Relaxed surfaces of MnNi5 (Cmmm)

Miller indices refer to the conventional cell with roughly a = 3.6 Å, b = 10.6 Å, c = 3.6 Å. A slab's termination, or an adsorbate's site, needn't be the most stable one. Unless it was free, the lattice is the bulk crystal's, which may come from another functional.

A (131) slab (4 Mn and 20 Ni atoms, net moment 29.8 μB), relaxed in r2SCAN:
24
Lattice="4.9886 0 0 1.2515 6.4741 0 0 0 20.4288" pbc="T T F"
Mn 3.744 2.127 7.06
Ni 1.247 2.138 7.208
Ni 2.475 4.316 7.231
Ni 5.002 4.322 7.24
Ni 1.256 6.398 7.199
Ni 3.722 6.402 7.187
Mn 1.241 0.693 9.199
Ni 3.73 0.723 9.176
Ni 2.499 2.878 9.217
Ni 4.975 2.866 9.194
Ni 1.24 4.991 9.207
Ni 3.749 5.008 9.186
Ni 2.473 1.441 11.243
Ni 4.983 1.458 11.222
Ni 1.248 3.583 11.235
Ni 3.724 3.572 11.212
Mn 4.982 5.756 11.23
Ni 2.493 5.726 11.253
Ni 2.501 0.047 13.242
Ni 4.967 0.051 13.23
Ni 1.22 2.127 13.189
Ni 3.748 2.133 13.198
Ni 4.975 4.311 13.221
Mn 2.479 4.322 13.369

A (131) slab with CO added as an adsorbate (1 C, 4 Mn, 20 Ni and 1 O atoms, net moment 28.7 μB), relaxed in r2SCAN with the first 12 atoms held:
26
Lattice="4.9886 0 0 1.2515 6.4741 0 0 0 20.4288" pbc="T T F"
Mn 3.744 2.127 5.81
Ni 1.256 6.398 5.949
Ni 3.722 6.402 5.937
Ni 1.247 2.138 5.958
Ni 2.475 4.316 5.981
Ni 5.002 4.322 5.99
Mn 1.241 0.693 7.949
Ni 3.73 0.723 7.926
Ni 4.975 2.866 7.944
Ni 3.749 5.008 7.936
Ni 2.499 2.878 7.967
Ni 1.24 4.991 7.957
Ni 3.729 3.563 9.947
Ni 2.486 1.452 9.988
Ni 4.978 1.457 9.966
Ni 1.251 3.575 9.98
Ni 2.495 5.728 10.003
Mn 4.982 5.75 9.979
Ni 2.487 0.035 11.978
Ni 4.956 0.002 11.973
Ni 1.213 2.112 11.995
Ni 3.74 2.135 11.992
Ni 4.968 4.309 12.03
Mn 2.48 4.324 12.115
C 4.918 2.816 13.31
O 4.993 2.84 14.486

A (131) slab with CO added as an adsorbate (1 C, 4 Mn, 20 Ni and 1 O atoms, net moment 28.6 μB), relaxed in r2SCAN with the first 12 atoms held:
26
Lattice="4.9886 0 0 1.2515 6.4741 0 0 0 20.4288" pbc="T T F"
Mn 3.744 2.127 5.81
Ni 1.256 6.398 5.949
Ni 3.722 6.402 5.937
Ni 1.247 2.138 5.958
Ni 2.475 4.316 5.981
Ni 5.002 4.322 5.99
Mn 1.241 0.693 7.949
Ni 3.73 0.723 7.926
Ni 4.975 2.866 7.944
Ni 3.749 5.008 7.936
Ni 2.499 2.878 7.967
Ni 1.24 4.991 7.957
Ni 2.475 1.446 9.965
Ni 4.97 1.461 9.971
Ni 1.247 3.578 9.977
Ni 3.72 3.559 9.962
Ni 2.488 5.74 10.009
Mn 4.978 5.756 9.981
Ni 2.492 0.016 12.04
Ni 4.962 0.001 11.977
Ni 1.216 2.118 11.985
Ni 3.73 2.128 11.987
Ni 4.971 4.293 11.954
Mn 2.477 4.324 12.113
C 2.497 1.53 13.315
O 2.457 1.526 14.492
